Relaxed structures: In0.5Ga0.5As/In0.9375Ga0.0625As0.5P0.5 on InP(001)

Each layer is strained to the substrate's lattice, and an alloy is one quasirandom cell.

A superlattice of the two layers (As36Ga14In34P12), relaxed in r2SCAN:
96
Lattice="8.3226 0 0 0 8.3226 0 0 0 35.6513" pbc="T T T"
Ga 4.202 4.197 0.635
Ga 4.2 8.28 0.649
Ga 8.279 4.237 0.654
In 8.291 8.249 0.699
As 2.087 4.202 1.939
As 6.231 4.252 2.067
As 2.206 8.301 2.066
As 6.12 8.227 2.18
In 2.128 2.131 3.555
In 6.204 2.115 3.602
In 2.126 6.206 3.607
Ga 6.189 6.2 3.577
As 8.206 6.24 4.978
As 0.017 2.076 5.092
As 4.274 6.135 5.121
As 4.154 2.191 5.22
Ga 4.203 4.197 6.63
In 8.288 4.196 6.61
In 4.197 8.293 6.628
In 8.28 8.281 6.616
As 2.185 4.267 8.03
As 6.142 4.161 8.144
As 2.075 8.213 8.146
As 6.24 0.007 8.259
In 2.115 2.114 9.547
Ga 2.12 6.202 9.537
Ga 6.203 2.119 9.567
Ga 6.21 6.21 9.551
As 0.004 6.134 10.85
As 8.218 2.193 10.954
As 4.165 6.237 10.968
As 4.265 2.079 11.073
Ga 4.19 4.192 12.385
Ga 8.287 4.198 12.361
Ga 4.202 8.286 12.393
In 8.289 8.293 12.351
As 2.072 4.153 13.681
As 2.172 0.014 13.759
As 6.244 4.266 13.788
As 6.159 8.218 13.884
In 2.101 2.106 15.324
In 6.227 2.111 15.308
In 2.083 6.223 15.278
Ga 6.233 6.211 15.304
As 8.228 6.228 16.744
As 4.249 6.208 16.75
As 4.177 2.105 16.911
As 8.312 2.092 16.872
In 4.163 4.217 18.441
In 8.318 4.203 18.414
In 4.203 8.261 18.362
In 8.278 8.279 18.375
P 2.075 4.196 19.88
As 2.085 8.294 19.879
As 6.245 4.274 20.026
As 6.234 8.205 20.017
In 2.115 2.129 21.364
In 2.075 6.201 21.438
In 6.206 2.077 21.452
Ga 6.242 6.24 21.507
P 4.241 6.228 22.839
P 8.239 6.227 22.846
As 0.026 2.093 22.931
P 4.133 2.096 22.911
In 4.133 8.305 24.333
In 4.173 4.18 24.379
In 8.307 4.227 24.434
In 0.031 8.254 24.388
P 2.096 4.188 25.871
P 6.224 4.179 25.895
P 2.098 8.296 25.869
As 6.227 8.312 25.9
In 2.081 2.079 27.332
In 6.242 2.132 27.394
In 2.125 6.243 27.378
In 6.197 6.198 27.436
As 4.151 2.088 28.946
As 0.019 6.226 28.929
P 4.141 6.232 28.918
As 0.011 2.097 28.953
In 4.177 8.258 30.444
In 0.036 4.176 30.545
In 4.125 4.223 30.465
In 8.304 8.308 30.498
P 2.114 4.169 32.005
As 2.098 8.32 32.019
As 6.207 4.271 32.051
As 6.223 8.205 32.09
In 2.163 2.134 33.523
In 6.17 2.093 33.505
In 2.099 6.194 33.533
Ga 6.22 6.217 33.561
P 8.224 6.148 34.883
As 8.311 2.175 34.985
P 4.256 6.236 34.958
P 4.185 2.082 35.085
